Relaxed structures: amorphous SiO2/HfO2 with an oxide layer of 75% La and 25% Cs

Each slab has the added oxide between SiO2 below and HfO2 above. Learned potentials melted, quenched and relaxed it. DFT then relaxed only its middle, for up to 12 steps.

A slab (Cs2Hf24La6O106Si24), relaxed in r2SCAN:
162
Lattice="10.5 0 0 0 10.5 0 0 0 30" pbc="T T F"
O 4.816 9.271 5.356
O 5.303 1.534 5.482
O 2.946 6.941 5.579
O 7.318 10.379 5.567
O 1.127 8.597 5.67
O 5.71 4.229 5.783
Si 5.718 0.02 5.93
O 1.994 0.681 6
O 0.053 6.23 6.146
O 5.503 6.865 6.064
Si 4.252 7.87 6.072
O 3.381 3.003 6.33
O 7.854 5.862 6.282
Si 1.434 7.113 6.265
O 9.991 10.393 6.273
O 0.699 2.908 6.44
Si 5.011 2.874 6.364
Si 1.025 9.971 6.498
Si 8.499 0.38 6.579
O 8.59 2.023 6.557
Si 6.28 5.552 6.57
Si 2.096 2.129 6.755
Si 9.253 5.872 7.114
Si 9.8 2.844 7.287
O 3.852 8.416 7.539
O 5.594 0.103 7.553
O 9.397 4.352 7.653
O 5.571 2.79 7.909
O 1.685 7.072 7.884
O 1.512 9.627 8.028
O 8.112 10.235 8.022
O 6.005 5.307 8.171
O 2.183 1.842 8.36
O 9.069 6.907 8.378
Si 2.499 8.381 8.42
O 10.091 1.973 8.623
Si 6.66 10.375 8.735
Si 5.738 3.947 9.048
O 6.085 9.004 9.327
Si 1.026 1.841 9.481
O 4.294 3.742 9.873
Si 8.969 7.419 9.873
O 6.843 0.918 9.997
O 2.65 8.196 9.99
O 9.506 8.953 9.961
O 4.773 6.754 10.11
O 6.847 4.047 10.245
O 7.422 7.078 10.243
O 0.939 0.44 10.335
O 1.571 3.029 10.443
Si 5.985 7.782 10.352
O 2.523 5.455 10.596
Si 3.275 6.872 10.774
Si 2.972 3.889 10.877
O 9.777 6.623 11.023
Si 10.256 9.988 10.961
O 9.19 0.636 11.359
Si 7.628 1.024 11.441
O 5.711 8.405 11.813
Si 7.071 4.053 11.89
O 7.633 2.506 12.088
O 0.356 9.181 12.228
O 3.26 7.34 12.27
O 3.182 3.482 12.417
O 8.267 5.102 12.436
Si 8.964 6.577 12.44
Cs 3.279 10.233 12.473
O 6.991 10.492 12.502
O 8.056 7.92 12.626
O 5.837 4.275 12.849
Si 6.797 8.912 12.915
Cs 0.15 2.616 13.619
O 10.05 6.901 13.627
Si 0.171 8.497 13.746
La 3.385 6.488 14.287
La 4.745 2.908 14.443
O 1.597 8.326 14.437
O 6.229 8.844 14.365
O 9.662 9.491 14.515
O 3.705 0.861 15.445
O 1.426 5.778 15.643
O 4.072 7.882 15.816
O 6.203 1.945 15.87
O 4.09 4.623 15.92
O 8.991 1.616 16.159
O 7.363 4.739 16.17
La 5.423 9.741 16.278
O 1.786 2.832 16.449
Hf 9.445 10.226 16.39
La 9.565 5.852 16.471
O 0.991 10.425 16.569
Hf 7.606 2.917 16.89
La 1.884 8.117 16.898
Hf 2.483 1.063 16.958
Hf 2.307 4.637 17.008
O 9.87 8.071 16.994
O 7.639 9.502 17.062
La 5.517 5.587 17.723
O 9.255 3.834 17.9
O 3.31 6.377 17.861
O 3.388 9.792 17.856
O 0.845 5.534 18.252
O 6.383 3.37 18.5
O 6.371 7.693 18.599
Hf 8.433 8.39 18.602
O 9.616 10.188 18.608
O 8.875 6.399 18.816
O 3.119 4.161 18.912
O 2.736 1.35 19.08
Hf 9.861 4.7 19.526
O 2.04 8.058 19.535
O 0.398 2.688 19.836
Hf 2.655 6.186 19.768
Hf 2.834 9.854 19.792
Hf 9.919 1.017 20.055
O 7.983 1.504 20.167
Hf 2.646 2.914 20.313
O 4.641 6.269 20.258
Hf 6.622 2.905 20.407
Hf 5.963 7.908 20.525
O 7.811 8.785 20.497
O 8.01 4.407 20.645
O 4.644 9.484 20.605
O 1.271 4.894 20.683
O 1.054 10.392 20.669
O 4.597 2.972 20.774
O 2.805 1.114 22.247
O 6.301 1.11 22.249
O 9.806 1.109 22.253
O 2.807 6.364 22.255
O 6.303 6.36 22.258
O 9.802 6.36 22.258
O 2.8 3.837 22.45
O 6.301 3.836 22.449
O 9.806 3.833 22.449
O 6.304 9.083 22.448
O 9.802 9.084 22.445
O 2.801 9.088 22.453
Hf 1.053 4.948 22.742
Hf 8.055 4.95 22.74
Hf 4.552 4.95 22.743
Hf 1.052 10.2 22.734
Hf 4.554 10.198 22.735
Hf 8.052 10.199 22.735
Hf 2.802 2.361 23.835
Hf 6.301 2.362 23.833
Hf 9.803 2.363 23.836
Hf 2.802 7.614 23.839
Hf 6.304 7.612 23.84
Hf 9.803 7.616 23.837
O 1.06 1.068 24.208
O 4.554 1.068 24.207
O 8.046 1.071 24.205
O 1.059 6.32 24.211
O 4.553 6.317 24.217
O 8.055 6.32 24.213
O 1.051 3.508 24.268
O 4.549 3.508 24.263
O 8.054 3.51 24.26
O 1.048 8.761 24.262
O 4.554 8.757 24.261
O 8.054 8.761 24.261

A slab (Cs2Hf24La6O106Si24), relaxed in r2SCAN:
162
Lattice="10.5 0 0 0 10.5 0 0 0 30" pbc="T T F"
O 3.835 1.949 5.376
O 5.42 7.312 5.374
O 7.179 9.641 5.536
O 4.566 9.791 5.458
O 4.214 4.76 5.623
O 2.009 0.063 5.809
O 2.869 7.014 5.913
O 0.617 8.298 5.866
Si 5.799 8.831 5.941
O 9.753 10.49 5.867
Si 3.579 0.453 6.019
O 0.619 5.64 6.002
Si 4.319 6.324 6.118
O 7.817 1.751 6.225
Si 3.627 3.347 6.221
Si 8.202 0.136 6.348
O 2.006 3.444 6.399
Si 0.658 9.84 6.364
O 9.778 3.491 6.51
Si 1.352 7.005 6.462
Si 0.667 4.243 6.832
Si 8.435 2.931 7.21
O 5.976 8.555 7.534
O 3.978 0.544 7.597
O 4.425 3.103 7.617
O 7.401 4.099 7.733
O 4.625 6.351 7.721
O 8.092 10.269 7.942
O 0.725 9.852 7.973
O 1.272 7.04 8.095
O 0.771 4.534 8.43
Si 4.677 1.736 8.456
Si 5.634 7.336 8.547
O 8.822 2.155 8.576
O 6.238 1.427 8.78
Si 7.788 0.97 8.991
O 6.863 6.361 8.996
Si 7.163 4.765 9.209
Si 1.24 5.881 9.222
Si 1.144 10.075 9.499
O 2.026 0.887 9.641
O 4.794 8.071 9.737
O 4.143 2.024 9.939
O 2.074 8.795 9.948
O 2.674 5.688 10.008
O 5.915 4.169 10.067
O 8.501 4.429 10.088
O 0.205 6.29 10.391
O 10.372 10.406 10.438
O 7.913 0.484 10.524
Si 3.557 8.699 10.615
Si 3.105 1.172 10.833
O 3.877 10.195 11.135
Si 9.293 0.628 11.399
Si 3.132 5.992 11.536
Si 8.69 3.843 11.608
O 9.229 2.268 11.731
Si 5.679 3.961 11.677
O 3.471 7.567 11.806
O 4.403 5.091 12.02
Si 0.152 6.108 11.997
O 2.48 1.872 12.084
O 7.231 4.167 12.287
O 9.83 4.746 12.349
O 5.163 2.673 12.402
O 1.759 5.786 12.494
O 9.962 7.386 12.677
O 9.243 10.17 12.713
Cs 6.143 10.319 13.034
O 1.202 9.171 13.336
Si 10.152 8.917 13.423
La 3.33 3.089 13.857
La 2.418 7.678 14.691
O 3.621 9.604 14.844
O 4.74 1.454 14.921
O 9.552 8.727 14.908
O 2.096 1.461 15.083
Si 3.4 0.593 15.369
O 4.484 7.149 15.379
Cs 9.297 1.891 15.95
O 4.143 3.719 15.994
O 1.432 7.302 16.745
La 5.334 9.059 16.706
La 5.234 5.558 16.759
O 3.77 0.508 16.97
O 6.596 0.559 17.042
Hf 5.162 2.208 17.008
La 9.635 7.734 16.977
O 6.66 3.652 17.11
O 7.04 7.395 17.119
O 3.457 8.757 18.514
La 2.061 0.381 18.613
O 3.549 2.562 18.559
O 3.351 5.576 18.642
O 0.766 2.383 18.75
O 8.549 5.666 18.739
O 0.627 8.891 18.685
O 8.545 9.109 18.684
O 8.504 2.112 18.775
O 0.781 5.557 18.838
Hf 2.042 7.296 18.939
O 5.981 2.087 18.971
O 6.019 5.629 18.996
O 6.026 9.119 18.989
Hf 7.276 0.388 19.127
Hf 7.34 3.864 19.126
Hf 2.072 3.935 19.213
Hf 7.269 7.353 19.208
O 3.564 0.372 20.338
Hf 9.933 2.112 20.326
Hf 4.606 2.146 20.426
Hf 4.585 5.631 20.433
Hf 9.915 5.631 20.364
Hf 4.559 9.071 20.377
Hf 9.932 9.146 20.359
O 8.763 0.355 20.545
O 8.807 3.878 20.567
O 3.439 7.324 20.573
O 8.777 7.395 20.595
O 0.75 0.364 20.741
O 3.448 3.905 20.717
O 6.048 0.396 20.835
O 6.039 3.85 20.8
O 0.812 3.882 20.846
O 0.816 7.362 20.753
O 5.979 7.365 20.845
O 4.881 2.13 22.489
O 10.135 2.115 22.49
O 4.884 5.62 22.489
O 10.139 5.617 22.491
O 4.883 9.118 22.482
O 10.132 9.123 22.484
O 2.159 2.124 22.688
O 7.409 2.124 22.683
O 2.162 5.622 22.684
O 7.414 5.618 22.678
O 2.159 9.123 22.677
O 7.406 9.119 22.688
Hf 1.044 0.372 22.971
Hf 6.297 0.372 22.97
Hf 1.046 3.873 22.976
Hf 6.293 3.873 22.974
Hf 1.047 7.373 22.968
Hf 6.296 7.367 22.97
Hf 3.63 2.124 24.075
Hf 8.88 2.119 24.072
Hf 3.632 5.623 24.074
Hf 8.88 5.618 24.071
Hf 3.63 9.122 24.065
Hf 8.883 9.119 24.07
O 4.923 0.374 24.437
O 10.174 0.367 24.444
O 4.924 3.875 24.448
O 10.173 3.868 24.446
O 4.924 7.373 24.441
O 10.174 7.374 24.438
O 2.483 0.371 24.496
O 7.734 0.373 24.497
O 2.483 3.875 24.505
O 7.732 3.873 24.5
O 2.483 7.376 24.495
O 7.733 7.365 24.497

A slab (Cs2Hf24La6O106Si24), relaxed in r2SCAN:
162
Lattice="10.5 0 0 0 10.5 0 0 0 30" pbc="T T F"
O 3.696 0.195 5.336
O 1.957 2.213 5.374
O 0.95 10.071 5.423
O 6.264 9.827 5.537
O 7.103 7.134 5.71
O 8.821 9.131 5.719
Si 2.177 0.62 5.796
O 6.562 4.452 5.804
O 9.173 5.46 5.8
O 1.336 4.87 5.89
O 3.919 3.954 6.149
O 0.394 7.495 6.051
Si 5.102 0.3 6.193
Si 2.313 3.588 6.24
Si 7.601 5.665 6.247
Si 7.304 8.705 6.165
Si 10.387 9.056 6.207
O 5.554 1.892 6.313
Si 0.138 5.901 6.401
Si 5.445 3.518 6.607
O 2.238 0.575 7.405
O 10.259 9.547 7.75
O 4.855 10.169 7.677
O 2.057 3.175 7.788
O 6.982 8.707 7.778
O 7.612 5.646 7.869
O 0.058 5.784 8.015
O 5.776 3.847 8.197
Si 1.889 1.726 8.472
Si 5.565 8.991 8.543
O 4.657 7.613 8.582
O 0.335 1.472 8.869
O 2.124 6.989 8.878
Si 6.919 4.729 9.001
Si 10.296 10.442 9.078
Si 0.888 6.046 9.37
O 3.029 1.577 9.571
O 8.05 3.762 9.673
Si 3.516 7.189 9.665
O 8.868 0.057 9.862
O 5.811 9.548 10.036
O 1.516 4.696 10.074
O 6.223 5.589 10.168
O 0.879 9.859 10.178
O 3.74 5.86 10.572
O 0.065 6.783 10.551
O 3.387 8.384 10.739
Si 3.317 1.815 11.119
Si 8.474 3.64 11.239
Si 2.696 4.789 11.19
Si 8.69 0.509 11.415
O 4.789 1.174 11.408
O 8.146 6.625 11.432
O 3.427 3.377 11.456
Si 5.66 10.287 11.45
O 8.753 2.108 11.623
O 9.736 4.557 11.659
Si 6.81 5.75 11.685
Si 1.071 10.333 11.727
Si 9.68 6.232 11.83
O 1.98 1.209 11.858
O 7.208 0.052 11.952
O 7.228 4.203 12.125
O 10.019 0.016 12.26
Si 3.405 8.622 12.335
O 2.126 5.248 12.638
O 1.962 9.331 12.628
O 4.807 9.452 12.561
O 5.929 6.336 12.852
O 10.017 6.745 13.271
O 3.474 7.383 13.31
Si 2.718 6.067 13.927
Cs 0.156 2.964 14.23
Cs 6.234 1.453 14.557
O 3.866 5.273 14.735
Hf 5.845 6.034 14.843
O 1.655 6.593 14.995
La 9.937 7.166 15.623
O 6.136 4.291 15.709
O 7.611 6.673 15.653
O 2.421 2.126 15.945
O 5.165 7.537 15.992
O 0.034 10.413 16.093
O 8.395 2.135 16.442
O 7.158 9.967 16.401
O 10.06 5.058 16.548
La 2.994 7.342 16.857
La 4.234 3.394 16.953
Hf 8.838 0.378 17.096
Hf 1.618 0.744 17.07
Hf 6.809 8.093 17.144
La 7.928 4.374 17.278
O 8.821 8.394 17.55
O 2.967 5.034 17.625
O 2.741 9.722 17.596
La 0.968 3.989 18.099
O 0.091 1.503 18.208
O 0.854 8.056 18.2
O 6.727 6.25 18.273
O 6.198 3.105 18.526
O 2.757 2.111 18.562
O 6.154 8.605 18.971
O 3.309 7.324 19.06
O 8.498 0.062 19.197
O 9.708 6.334 19.324
Hf 9.687 8.361 19.324
O 9.678 3.468 19.583
Hf 2.181 8.941 19.572
O 0.429 9.975 20.035
Hf 9.834 1.423 20.158
Hf 6.41 6.741 20.198
O 3.635 10.267 20.174
O 1.432 4.905 20.345
Hf 2.997 1.563 20.443
Hf 6.363 3.533 20.398
O 4.943 5.066 20.372
Hf 3.087 6.051 20.542
La 6.36 10.217 20.471
O 7.71 5.033 20.626
Hf 9.829 5.101 20.735
O 8.039 7.95 20.857
O 1.127 2.109 20.983
O 7.954 2.142 20.964
O 4.781 2.293 20.973
O 1.492 7.593 20.97
O 4.746 7.58 21.075
O 2.911 1.015 22.613
O 6.416 1.016 22.613
O 9.914 1.015 22.614
O 2.918 6.266 22.613
O 6.42 6.266 22.61
O 9.916 6.264 22.612
O 2.919 3.543 22.813
O 6.421 3.544 22.81
O 9.919 3.543 22.811
O 2.918 8.794 22.808
O 6.417 8.793 22.805
O 9.919 8.793 22.808
Hf 1.168 2.431 23.099
Hf 4.671 2.433 23.098
Hf 8.169 2.431 23.099
Hf 1.169 7.682 23.095
Hf 4.668 7.682 23.093
Hf 8.168 7.681 23.092
Hf 2.92 5.017 24.2
Hf 6.421 5.021 24.198
Hf 9.919 5.017 24.199
Hf 2.917 10.269 24.198
Hf 6.417 10.266 24.197
Hf 9.916 10.268 24.198
O 1.165 1.063 24.572
O 4.665 1.064 24.57
O 8.166 1.064 24.574
O 1.168 3.871 24.627
O 4.672 3.873 24.624
O 8.169 3.874 24.624
O 1.169 6.312 24.568
O 4.671 6.314 24.567
O 8.168 6.316 24.57
O 1.167 9.122 24.62
O 4.668 9.122 24.621
O 8.165 9.123 24.617

A slab (Cs2Hf24La6O106Si24), relaxed in r2SCAN:
162
Lattice="10.5 0 0 0 10.5 0 0 0 30" pbc="T T F"
O 8.274 3.358 5.281
O 6.327 1.685 5.362
O 5.627 4.313 5.596
O 10.084 5.055 5.69
O 4.597 10.316 5.722
O 1.891 0.118 5.821
Si 6.782 3.162 5.853
O 0.167 2.249 5.995
Si 9.652 3.538 6.137
O 1.067 7.062 6.143
O 9.786 10.264 6.122
O 9.02 7.674 6.162
O 7.184 9.766 6.225
Si 5.993 0.391 6.29
O 3.303 5.57 6.438
O 3.271 8.268 6.362
Si 3.222 9.884 6.443
Si 0.534 0.724 6.525
Si 10.114 6.482 6.5
Si 8.67 9.215 6.653
Si 4.653 4.762 6.862
Si 2.508 6.942 6.855
O 6.888 3.154 7.481
O 4.352 3.371 7.699
O 9.363 3.619 7.72
O 5.704 0.952 7.814
O 5.41 5.811 7.828
O 3.261 10.345 7.995
O 9.987 6.098 8.092
O 0.81 0.624 8.154
Si 5.638 2.513 8.287
O 8.748 9.251 8.274
O 2.224 7.022 8.447
Si 9.175 4.836 8.759
O 6.569 7.898 8.772
Si 2.168 0.381 9.044
O 7.698 5.417 9.023
Si 6.348 6.304 9.028
Si 7.711 8.855 9.418
O 1.901 9.394 9.826
O 5.699 2.719 9.863
Si 2.111 7.784 9.874
O 10.018 4.671 10.139
O 2.191 1.349 10.312
O 6.997 10.062 10.277
O 5.592 6.095 10.43
O 0.825 7.105 10.596
O 3.482 7.689 10.8
O 8.234 8.126 10.819
O 2.097 4.958 11.013
Si 0.557 5.543 11.063
Si 5.526 2.698 11.486
Si 4.815 7.003 11.511
O 9.979 1.184 11.6
Si 1.053 1.35 11.691
Si 7.182 9.137 11.657
O 4.118 3.455 11.922
O 5.743 8.348 11.866
O 5.47 1.192 12.02
O 1.46 2.824 12.2
Si 2.606 3.956 12.196
La 3.837 10.121 12.171
O 6.693 3.46 12.272
O 0.014 5.556 12.567
O 1.73 0.27 12.678
O 4.532 6.287 12.866
O 7.668 9.733 13.025
Cs 10.396 8.53 13.139
La 8.224 1.856 13.245
O 2.458 4.497 13.714
O 4.222 9.565 14.216
O 10.016 2.917 14.28
Hf 0.462 4.559 14.284
La 5.338 4.636 14.251
O 7.003 6.538 14.94
La 6.139 8.982 15.044
O 7.171 3.259 15.057
O 9.767 6.372 15.196
O 7.029 0.657 15.258
Cs 2.027 0.663 15.694
O 4.824 2.329 15.709
Si 6.431 2.036 15.859
Si 8.263 6.639 15.913
O 1.094 4.679 16.204
O 4.462 5.266 16.339
O 8.293 8.122 16.69
O 8.526 5.574 17.124
Hf 0.153 6.07 17.102
O 5.457 7.778 17.196
O 1.136 7.756 17.273
O 6.688 2.209 17.495
Si 4.875 6.276 17.493
La 4.441 3.113 17.934
La 8.297 3.544 18.415
O 2.566 1.769 18.548
O 5.859 5.3 18.471
O 3.696 6.828 18.52
O 10.13 2.161 18.723
Hf 8.222 8.809 18.662
O 6.455 9.968 18.699
O 9.999 9.95 18.703
O 2.791 4.463 18.849
O 10.443 4.827 18.76
O 3.035 9.527 18.933
Hf 1.11 8.638 19.047
O 9.682 7.434 19.202
Hf 4.886 8.528 19.204
Hf 1.272 3.18 19.272
O 6.914 7.6 19.582
O 4.804 1.74 19.985
Hf 3.004 0.658 20.258
Hf 6.483 0.696 20.347
Hf 9.914 0.784 20.296
O 8.078 1.896 20.262
Hf 3.117 5.803 20.312
O 1.458 7.075 20.28
Hf 6.328 5.894 20.415
Hf 10.178 5.937 20.423
O 8.251 5.002 20.609
O 4.692 7.165 20.709
O 8.288 9.843 20.726
O 1.268 1.86 20.757
O 1.168 9.872 20.771
O 4.788 9.852 20.834
O 1.242 4.593 20.894
O 4.764 4.597 20.855
O 2.998 0.527 22.471
O 6.499 0.531 22.473
O 9.99 0.531 22.472
O 2.998 5.778 22.476
O 6.5 5.782 22.477
O 9.991 5.783 22.478
O 3.002 3.252 22.667
O 6.503 3.254 22.672
O 10.001 3.255 22.67
O 3.001 8.501 22.669
O 6.501 8.503 22.673
O 10 8.504 22.67
Hf 1.252 4.367 22.958
Hf 4.752 4.367 22.958
Hf 8.251 4.372 22.961
Hf 1.251 9.615 22.954
Hf 4.753 9.616 22.955
Hf 8.25 9.621 22.958
Hf 3.001 1.78 24.054
Hf 6.502 1.781 24.058
Hf 10 1.782 24.056
Hf 3.001 7.03 24.059
Hf 6.502 7.031 24.062
Hf 9.999 7.033 24.061
O 1.249 0.486 24.424
O 4.75 0.485 24.427
O 8.249 0.487 24.434
O 1.25 5.737 24.429
O 4.751 5.736 24.432
O 8.249 5.738 24.44
O 1.253 2.927 24.483
O 4.751 2.926 24.484
O 8.252 2.929 24.485
O 1.252 8.178 24.484
O 4.75 8.178 24.486
O 8.252 8.18 24.487

A slab (Cs2Hf24La6O106Si24), relaxed in r2SCAN:
162
Lattice="10.5 0 0 0 10.5 0 0 0 30" pbc="T T F"
O 10.432 10.447 5.143
O 2.629 0.649 5.243
O 0.204 5.222 5.241
O 7.85 9.579 5.266
O 0.784 2.546 5.421
O 2.8 4.302 5.36
O 8.093 5.905 5.432
O 5.471 4.987 5.472
O 6.049 7.687 5.625
O 9.876 7.841 5.594
O 5.212 10.276 5.64
Si 1.084 0.961 5.724
Si 1.238 4.073 5.822
Si 9.383 9.387 5.836
Si 6.55 6.152 5.939
Si 9.622 6.257 5.941
O 4.524 2.376 5.956
Si 6.425 9.243 6.024
Si 4.026 0.804 6.112
Si 4.257 4.004 6.055
O 1.032 0.646 7.312
O 1.184 4.244 7.434
O 9.28 9.691 7.441
O 6.723 6.075 7.533
O 3.598 0.367 7.645
O 4.113 4.438 7.613
O 9.85 6.064 7.56
O 6.734 9.429 7.626
Si 2.177 0.593 8.434
Si 8.024 10.09 8.389
O 7.815 1.216 8.48
Si 0.467 5.274 8.454
O 7.907 3.889 8.564
O 5.628 2.714 8.759
O 2.81 2.201 8.944
Si 4.078 3.311 8.875
Si 7.273 5.352 8.876
O 1.482 6.385 9.088
Si 7.19 2.521 9.197
O 8.216 6.507 9.529
O 1.78 10.18 9.647
O 10.44 4.42 9.73
O 7.915 9.486 9.856
O 6.315 5.026 10.147
O 3.888 4.274 10.205
Si 1.284 6.949 10.598
O 10.294 7.601 10.713
O 7.372 2.363 10.771
La 5.893 8.973 10.784
Si 8.873 6.875 10.928
Si 4.933 5.318 10.952
O 4.795 6.909 10.964
O 2.356 8.038 11.002
Si 2.413 9.656 11.065
Si 0.069 4.589 11.341
O 3.911 10.116 11.286
O 1.303 5.654 11.629
O 9.211 5.49 11.778
O 7.852 7.679 11.877
O 1.371 10.162 12.199
O 10.495 3.355 12.294
O 4.977 4.801 12.514
La 8.043 3.187 12.713
Cs 2.699 2.159 12.952
O 9.384 9.601 12.965
Si 8.069 8.683 13.179
O 6.704 9.536 13.157
Si 0.456 9.515 13.383
O 0.891 8.018 13.699
O 5.861 2.72 13.834
Si 5.17 4.152 14.013
Cs 4.062 7.7 14.075
O 8.506 1.789 14.369
O 8.256 7.701 14.444
La 0.22 5.994 14.578
O 0.727 0.034 14.664
O 6.231 5.16 14.752
O 3.829 4.183 14.891
O 8.773 4.694 15.006
La 6.513 0.679 15.101
O 4.336 0.38 15.422
O 1.041 3.761 15.498
Si 7.404 4.914 15.844
La 9.707 2.525 16.076
O 2.184 6.276 16.066
O 9.291 9.789 16.224
Si 0.356 10.08 16.206
Hf 8.283 8.069 16.442
Hf 2.636 4.438 16.527
O 10.029 6.997 16.581
O 7.304 3.564 16.747
O 1.314 8.896 16.66
O 6.608 9.266 16.715
O 7.317 6.196 16.858
O 0.761 0.858 17.158
La 3.339 10.151 17.18
O 7.739 1.154 17.491
Hf 1.239 7.078 17.759
O 3.78 4.431 18.128
O 1.14 4.941 18.086
O 2.969 8.026 18.298
O 8.152 8.194 18.533
Hf 7.538 2.877 18.649
Hf 6.928 10.15 18.57
O 2.84 1.384 18.757
O 9.75 2.507 18.853
O 8.679 4.693 19.041
Hf 7.192 6.148 18.987
O 4.979 9.813 19.069
Hf 0.824 1.239 19.297
O 6.245 4.349 19.271
O 6.154 1.54 19.391
O 0.047 6.885 19.45
O 5.354 6.777 19.45
O 10.492 9.947 19.6
Hf 0.071 4.56 19.685
Hf 4.329 4.845 19.97
Hf 3.926 8.157 20.038
Hf 4.254 1.123 20.215
Hf 9.405 8.405 20.234
O 2.87 6.383 20.34
O 1.242 2.983 20.417
O 7.809 9.877 20.413
O 2.792 9.981 20.473
O 3.983 2.991 20.684
O 8.015 6.767 20.69
O 5.536 8.502 21.683
O 0.448 5.018 21.796
O 5.652 5.134 21.858
O 0.456 8.188 21.911
O 0.593 1.028 22.009
O 3.059 8.227 22.034
O 5.871 1.262 22.091
O 3.137 4.765 22.093
O 3.076 1.109 22.18
Hf 2.236 2.973 22.321
Hf 2.03 6.428 22.34
Hf 7.063 9.922 22.327
O 8.331 4.466 22.383
Hf 1.948 9.924 22.404
Hf 7.272 6.292 22.511
O 8.307 8.318 22.554
O 8.382 0.833 22.979
Hf 4.546 8.2 23.448
Hf 7.184 2.771 23.469
Hf 9.91 4.651 23.567
Hf 4.666 4.901 23.602
Hf 9.969 7.993 23.605
Hf 4.598 1.014 23.701
Hf 10.143 1.314 23.7
O 0.907 2.977 23.847
O 3.823 2.978 23.772
O 0.716 6.403 23.909
O 3.403 6.518 23.938
O 5.895 6.73 23.885
O 5.842 9.737 23.897
O 8.776 6.343 24.028
O 3.292 9.861 24.01
O 0.315 9.888 24.053
O 8.994 2.923 24.409
O 6.355 4.256 24.389
O 6.124 1.704 24.709

A slab (Cs2Hf24La6O106Si24), relaxed in r2SCAN:
162
Lattice="10.5 0 0 0 10.5 0 0 0 30" pbc="T T F"
O 8.019 7.15 5.342
O 6.321 9.27 5.447
O 5.318 6.712 5.594
O 4.869 4.063 5.735
O 8.17 0.663 5.797
Si 6.573 7.713 5.92
O 5.598 1.404 5.969
O 0.346 6.641 5.989
O 3.066 2.214 6.147
Si 6.651 0.181 6.234
O 2.818 5.676 6.24
Si 4.449 5.534 6.335
O 0.367 1.914 6.385
Si 9.285 6.987 6.38
Si 4.62 2.615 6.467
O 8.524 3.012 6.566
Si 9.27 1.555 6.662
O 1.88 10.378 6.712
Si 1.857 1.486 6.944
Si 1.638 6.504 6.991
O 9.398 8.479 7.033
O 8.886 5.684 7.263
O 2.342 7.92 7.311
O 6.735 7.722 7.54
Si 8.494 4.187 7.679
O 6.513 10.289 7.832
O 4.791 5.529 7.93
Si 1.972 9.331 7.946
O 9.37 0.597 7.986
O 4.869 2.918 8.069
Si 9.541 9.507 8.289
O 7.057 4.287 8.379
O 2.27 1.735 8.532
O 1.124 5.967 8.458
Si 6.81 8.898 8.65
O 9.59 3.572 8.707
Si 5.484 4.293 8.724
O 0.569 9.319 8.782
O 3.149 9.835 8.938
O 8.366 8.974 9.216
Si 2.906 0.816 9.738
Si 0.551 5.774 10.002
O 6.105 8.856 10.104
O 4.995 4.297 10.236
O 4.169 1.663 10.318
Si 9.705 3.887 10.296
O 9.396 5.534 10.259
Cs 3.829 7.115 10.388
O 0.822 4.188 10.508
O 1.044 6.981 10.88
O 2.036 0.479 11.047
O 7.584 0.381 11.098
Si 4.761 2.936 11.124
O 8.849 2.829 11.151
Si 6.914 9.413 11.541
O 6.237 2.544 11.609
Si 7.715 1.828 11.825
O 8.087 8.431 12.013
O 3.914 3.383 12.403
La 10.204 7.863 12.538
O 5.733 9.546 12.638
Si 2.097 0.179 12.682
O 1.82 9.081 12.902
O 4.024 6.03 13.15
O 0.869 1.07 13.253
O 3.506 0.47 13.404
O 7.73 1.68 13.403
O 10.133 5.841 13.51
Si 3.571 4.548 13.57
O 1.954 4.514 13.707
La 3.989 8.32 13.855
La 5.546 1.508 14.079
O 10.119 3.219 14.064
Si 0.428 4.647 14.219
Si 0.199 1.766 14.554
O 4.296 3.84 14.859
O 9.946 0.713 15.466
O 1.399 2.388 15.583
Cs 7.809 5.611 15.658
O 0.419 4.955 15.835
O 4.898 9.058 15.83
O 4.973 6.13 16.004
O 2.508 7.377 16.134
O 6.234 1.088 16.258
O 2.594 0.023 16.465
O 10.161 7.909 16.62
Si 2.271 1.571 16.68
O 3.716 2.219 16.923
Hf 4.287 4.424 16.909
Hf 4.642 0.208 17.122
Hf 0.937 6.565 17.135
Hf 4.192 7.567 17.105
O 8.873 2.981 17.295
La 10.351 9.976 17.412
Hf 0.225 3.557 17.506
O 5.887 3.638 17.611
O 2.278 4.646 17.778
O 1.272 1.73 17.972
Hf 7.237 2.007 17.963
O 10.179 5.347 18.247
O 4.479 9.155 18.388
O 8.389 0.302 18.529
O 4.63 6.142 18.525
O 5.409 1.004 18.835
O 1.731 7.061 18.982
O 1.647 10.089 19.335
O 0.35 3.311 19.63
O 7.32 2.889 19.733
O 9.961 8.681 19.948
Hf 1.731 4.947 19.956
Hf 1.577 1.528 20.128
O 2.829 3.157 20.055
La 8.693 4.739 20.081
O 6.344 8.392 20.184
Hf 5.038 9.93 20.291
Hf 5.055 6.848 20.351
Hf 1.533 8.474 20.418
Hf 8.631 10.06 20.4
La 5.109 3.018 20.493
O 3.594 8.38 20.709
O 3.442 0.767 20.902
O 10.245 0.751 20.876
O 6.587 5.627 20.857
O 3.382 5.679 20.919
O 0.128 5.792 20.928
O 6.774 0.42 20.962
O 1.59 4.418 22.53
O 5.085 4.42 22.533
O 8.595 4.422 22.532
O 1.585 9.669 22.525
O 5.095 9.671 22.526
O 8.59 9.672 22.525
O 1.594 1.698 22.713
O 5.088 1.698 22.718
O 8.591 1.698 22.718
O 1.591 6.944 22.723
O 5.09 6.946 22.72
O 8.588 6.947 22.721
Hf 3.34 0.58 23.004
Hf 6.84 0.581 23.006
Hf 10.342 0.579 23.005
Hf 3.34 5.827 23.015
Hf 6.839 5.83 23.012
Hf 10.339 5.828 23.015
Hf 1.592 3.162 24.111
Hf 5.089 3.163 24.113
Hf 8.593 3.163 24.111
Hf 1.59 8.414 24.11
Hf 5.091 8.415 24.109
Hf 8.59 8.418 24.11
O 3.34 2.01 24.538
O 6.84 2.016 24.534
O 10.344 2.013 24.532
O 3.336 4.454 24.489
O 6.84 4.457 24.483
O 10.344 4.456 24.489
O 3.342 7.264 24.541
O 6.838 7.267 24.538
O 10.338 7.266 24.538
O 3.337 9.704 24.472
O 6.842 9.71 24.481
O 10.339 9.708 24.48
